Relaxed structures from a DFT study of interstitial H in amorphous In-Ga oxide (In:Ga = 1:2)

They can include metastable forms and reference structures, such as a clean host or a free molecule. Learned potentials proposed many of the starting structures, and made any amorphous part.

A periodic cell (Ga48HIn24O108, charge -1), relaxed in HSE06:
181
Lattice="13.1812 0 0 0 13.1812 0 0 0 13.1812" pbc="T T T"
O 5.95 10.717 0.095
Ga 8.209 0.608 0.239
In 1.334 8.721 0.157
O 8.151 8.726 0.246
In 3.793 10.857 0.224
O 2.917 4.492 0.437
O 1.601 1.898 0.495
O 7.948 5.464 0.569
O 8.482 12.131 0.942
Ga 4.892 0.615 0.994
O 8.757 2.204 1.012
In 7.099 3.578 1.008
In 11.532 6.793 1.01
O 5.376 7.412 0.954
Ga 9.744 9.224 1.089
O 3.345 12.756 1.064
O 1.721 10.534 1.42
Ga 10.413 11.609 1.389
O 4.619 2.325 1.648
In 7.403 7.265 1.574
Ga 6.936 11.308 1.574
Ga 0.717 12.058 1.659
In 10.787 2.061 1.788
O 9.641 7.515 2.027
O 12.277 11.22 2
O 2.289 8.056 2.066
Ga 2.501 4.737 2.185
O 12.695 8.053 2.22
Ga 1.258 1.991 2.28
O 12.745 2.802 2.299
O 4.24 10.12 2.3
O 5.771 12.623 2.276
O 10.468 0.047 2.443
O 0.779 5.471 2.359
O 11.127 5.272 2.468
O 7.369 9.94 2.664
In 4.4 7.765 2.779
O 1.076 0.253 2.897
O 6.658 3.451 3.015
Ga 12.332 9.71 3.044
Ga 12.614 4.441 3.142
Ga 1.003 7.245 3.078
Ga 2.446 9.906 3.138
O 2.398 3.144 3.162
O 3.558 5.789 3.245
O 6.37 7.397 3.393
Ga 4.666 11.58 3.376
Ga 9.963 6.354 3.492
In 4.721 2.754 3.636
O 10.321 2.36 3.842
O 8.381 5.536 3.837
O 0.759 9.678 3.967
Ga 9.748 0.519 4.1
O 8 1.054 4.131
O 2.945 11.664 4.055
In 8.196 3.38 4.364
O 3.464 8.84 4.381
Ga 7.77 9.795 4.409
O 11.222 9.918 4.484
H 9.86 10.879 4.516
Ga 1.739 12.94 4.598
O 8.777 8.183 4.698
O 8.965 11.274 4.714
O 5.958 11.551 4.698
O 5.051 0.983 4.811
O 1.222 6.713 4.8
Ga 7.415 6.842 4.783
O 11.053 6.961 4.784
Ga 6.692 0.103 4.919
O 12.468 4.407 4.975
O 4.482 3.967 5.261
In 2.959 5.452 5.252
Ga 11.275 3.04 5.528
O 0.309 12.232 5.459
O 12.684 1.778 5.645
Ga 10.48 8.555 5.645
O 2.401 1.08 5.71
O 9.658 3.959 5.71
O 10.372 0.137 5.798
In 12.672 6.358 5.892
In 13.078 10.208 5.907
O 6.917 9.371 6.01
Ga 3.177 8.733 6.164
Ga 12.17 0.015 6.324
O 7.244 3.214 6.329
O 6.714 6.35 6.324
Ga 4.06 0.765 6.474
O 3.661 6.961 6.498
O 12.202 8.432 6.515
O 1.883 4.41 6.69
O 7.3 12.834 6.652
In 1.071 2.487 6.832
Ga 5.505 3.623 6.754
O 1.691 9.576 6.826
In 5.776 11.002 6.761
In 9.291 11.761 6.908
O 9.613 9.644 6.951
O 11.704 11.422 7.175
Ga 8.912 3.421 7.319
Ga 5.277 6.612 7.333
O 4.454 9.465 7.297
O 5.047 1.972 7.43
O 4.44 12.437 7.449
O 10.895 2.927 7.533
Ga 8.007 8.975 7.514
O 0.103 6.456 7.857
O 10.523 7.107 7.88
O 4.949 4.877 7.959
O 12.299 0.708 8.065
O 8.797 1.718 8.139
In 6.808 1.087 8.218
O 7.444 10.66 8.201
Ga 1.284 5.144 8.315
Ga 12.126 7.883 8.405
O 2.041 1.599 8.465
Ga 10.505 1.129 8.593
O 0.245 3.618 8.563
O 8.571 4.656 8.663
O 7.968 7.654 8.734
Ga 1.506 9.932 8.658
O 12.881 9.623 8.86
O 1.836 11.751 8.88
Ga 11.691 3.622 9.028
O 5.24 7.385 9.045
Ga 11.662 11.091 9.013
O 9.982 12.475 8.963
Ga 9.539 6.251 9.109
Ga 4.34 9.003 9.105
In 0.675 0.222 9.338
O 2.647 8.98 9.636
O 2.314 5.622 9.685
In 3.723 12.13 9.658
O 6.608 2.588 9.76
O 11.008 5.075 9.817
O 5.104 10.555 9.843
Ga 6.81 11.258 9.801
O 4.196 0.918 9.943
O 6.673 13.043 9.895
In 4.388 5.218 9.956
Ga 2.839 2.117 10.067
O 11.08 2.147 10.119
Ga 7.582 4.042 10.123
Ga 6.957 7.138 10.185
O 12.012 7.633 10.312
O 10.685 10.23 10.388
O 12.486 12.218 10.355
O 6.407 5.399 10.477
O 8.762 6.55 10.85
O 3.446 3.568 11.016
O 1.406 1.272 11.081
In 9.657 11.955 11.086
In 5.782 1.407 11.238
O 7.931 10.749 11.152
In 12.236 5.864 11.285
O 6.135 8.281 11.448
Ga 11.661 9.034 11.416
O 8.811 3.715 11.544
Ga 10.016 2.295 11.636
O 0.347 4.271 11.572
O 3.911 6.303 11.697
O 3.076 11.981 11.703
O 9.062 0.708 11.755
In 2.05 5.457 11.868
O 13.175 9.886 12.14
Ga 12.69 11.665 12.11
Ga 9.081 5.455 12.292
Ga 7.061 9.628 12.314
In 0.132 2.416 12.362
O 3.98 1.393 12.522
Ga 4.635 7.715 12.508
O 5.867 3.37 12.583
Ga 2.402 0.293 12.657
O 0.553 6.85 12.685
O 3.308 8.977 12.685
O 10.849 5.479 12.768
O 10.961 11.923 12.76
O 11.347 2.237 12.941
Ga 4.075 3.184 13.018
O 10.934 8.424 12.987
O 6.428 0.608 13.06
O 0.589 12.74 13.127

A periodic cell (Ga48In24O108), relaxed in r2SCAN:
180
Lattice="13.1812 0 0 0 13.1812 0 0 0 13.1812" pbc="T T T"
O 10.751 8.802 0.135
Ga 8.261 0.648 0.203
O 7.904 8.308 0.248
In 1.298 8.708 0.181
O 6.028 10.592 0.183
In 3.821 10.8 0.237
O 2.921 4.392 0.429
O 1.606 1.826 0.482
O 7.879 5.213 0.619
O 8.695 12.144 0.873
Ga 4.963 0.539 0.973
O 5.26 7.128 1.031
O 8.692 2.204 1.068
In 6.887 3.372 1.091
In 11.483 6.839 1.069
O 3.421 12.703 1.123
Ga 9.261 8.945 1.267
Ga 10.589 12.085 1.271
O 1.664 10.523 1.43
Ga 7.118 11.31 1.495
O 4.864 2.247 1.652
In 7.252 6.817 1.74
Ga 0.624 12.007 1.66
In 10.733 2.385 1.817
O 12.097 11.156 1.934
O 9.623 7.348 2.091
O 2.268 8.058 2.085
Ga 2.576 4.65 2.196
Ga 1.248 1.932 2.269
O 12.785 2.819 2.309
O 12.706 8.022 2.266
O 4.236 10.087 2.296
O 5.932 12.524 2.259
O 10.584 0.307 2.429
O 0.842 5.417 2.38
O 8.174 10.045 2.416
O 11.103 5.155 2.493
In 4.348 7.776 2.815
O 1.013 0.187 2.886
O 2.48 3.022 3.122
O 6.56 3.57 3.122
Ga 1.037 7.175 3.092
Ga 12.316 9.679 3.067
Ga 12.665 4.438 3.19
Ga 2.439 9.931 3.162
O 3.559 5.76 3.272
O 6.375 7.733 3.408
Ga 4.699 11.585 3.35
Ga 9.936 6.216 3.585
In 4.744 2.545 3.701
O 8.203 5.695 3.788
O 10.295 2.482 3.889
O 0.741 9.824 3.953
O 2.984 11.663 4.042
Ga 9.736 0.605 4.093
O 7.986 1.148 4.142
In 8.114 3.457 4.432
O 3.414 8.842 4.414
Ga 7.933 9.974 4.403
O 11.237 9.92 4.49
O 8.851 8.309 4.599
O 6.038 11.264 4.587
Ga 1.761 12.924 4.582
O 5.151 0.676 4.738
O 8.626 11.68 4.683
O 1.227 6.732 4.838
O 11.026 6.923 4.817
Ga 6.949 12.988 4.849
Ga 7.365 7.138 4.85
O 12.492 4.442 5.016
O 4.403 3.802 5.297
In 2.966 5.386 5.267
Ga 11.252 3.108 5.546
O 0.356 12.255 5.511
O 2.482 1.077 5.639
O 12.703 1.828 5.606
Ga 10.487 8.584 5.613
O 9.621 4.109 5.718
O 10.409 0.235 5.775
In 13.048 10.223 5.917
In 12.675 6.386 5.952
O 6.998 9.245 5.966
Ga 3.13 8.676 6.194
Ga 12.197 0.074 6.284
O 6.669 6.329 6.264
Ga 4.138 0.612 6.391
O 7.225 3.207 6.386
O 3.631 6.907 6.511
O 12.167 8.428 6.552
O 1.837 4.434 6.721
In 5.779 10.865 6.73
O 7.269 12.722 6.705
In 1.117 2.473 6.799
Ga 5.462 3.531 6.785
O 1.642 9.52 6.849
In 9.356 11.779 6.752
O 9.599 9.67 6.937
O 11.678 11.442 7.153
Ga 8.901 3.456 7.328
Ga 5.264 6.577 7.327
O 4.447 9.35 7.331
O 5.048 1.844 7.396
O 4.408 12.29 7.418
O 10.88 2.984 7.498
Ga 8.032 8.933 7.555
O 4.92 4.829 7.945
O 10.44 7.141 7.941
O 12.284 0.74 8.033
O 0.008 6.445 7.97
O 8.812 1.717 8.121
In 6.837 1.002 8.197
O 7.309 10.502 8.261
O 2.064 1.534 8.422
Ga 1.226 5.13 8.357
Ga 12.027 7.899 8.485
Ga 10.498 1.106 8.569
O 0.259 3.56 8.605
O 8.526 4.648 8.695
O 7.903 7.574 8.741
Ga 1.442 9.87 8.678
O 12.806 9.601 8.906
O 1.782 11.69 8.878
O 9.968 12.454 8.936
Ga 11.693 3.624 9.016
Ga 11.588 11.086 9
O 5.164 7.29 9.073
Ga 9.476 6.241 9.162
Ga 4.29 8.932 9.153
In 0.655 0.206 9.292
In 3.673 12.043 9.638
O 6.585 2.511 9.714
O 2.245 5.619 9.733
O 2.584 8.925 9.671
O 10.971 5.052 9.837
O 4.209 0.819 9.935
In 4.321 5.208 9.93
Ga 6.748 11.142 9.855
O 6.771 12.947 9.928
Ga 2.853 2.031 10.025
O 5.028 10.474 9.953
O 11.109 2.125 10.095
Ga 7.523 3.979 10.123
Ga 6.881 7.06 10.193
O 12.472 12.201 10.308
O 10.601 10.256 10.417
O 6.342 5.321 10.509
O 11.764 7.678 10.455
O 8.676 6.538 10.904
O 3.413 3.499 10.979
In 9.539 11.967 11.034
O 1.414 1.213 11.067
In 5.817 1.3 11.212
O 7.887 10.617 11.218
In 12.171 5.864 11.31
O 6 8.188 11.44
O 8.794 3.693 11.519
Ga 10.033 2.323 11.583
O 0.276 4.253 11.625
Ga 11.455 9.091 11.573
O 9.059 0.741 11.712
O 3.849 6.211 11.732
O 3.042 11.913 11.742
In 1.973 5.427 11.915
Ga 12.72 11.64 12.033
O 13.082 9.839 12.177
In 0.116 2.349 12.343
Ga 8.97 5.407 12.327
Ga 7.005 9.439 12.325
O 4.004 1.313 12.536
O 5.871 3.253 12.483
Ga 4.585 7.588 12.585
Ga 2.409 0.244 12.688
O 3.303 8.905 12.738
O 10.985 11.985 12.67
Ga 4.056 3.149 12.843
O 10.738 5.62 12.799
O 0.439 6.843 12.755
O 11.306 2.308 12.948
O 6.49 0.447 13.033
O 0.551 12.707 13.131
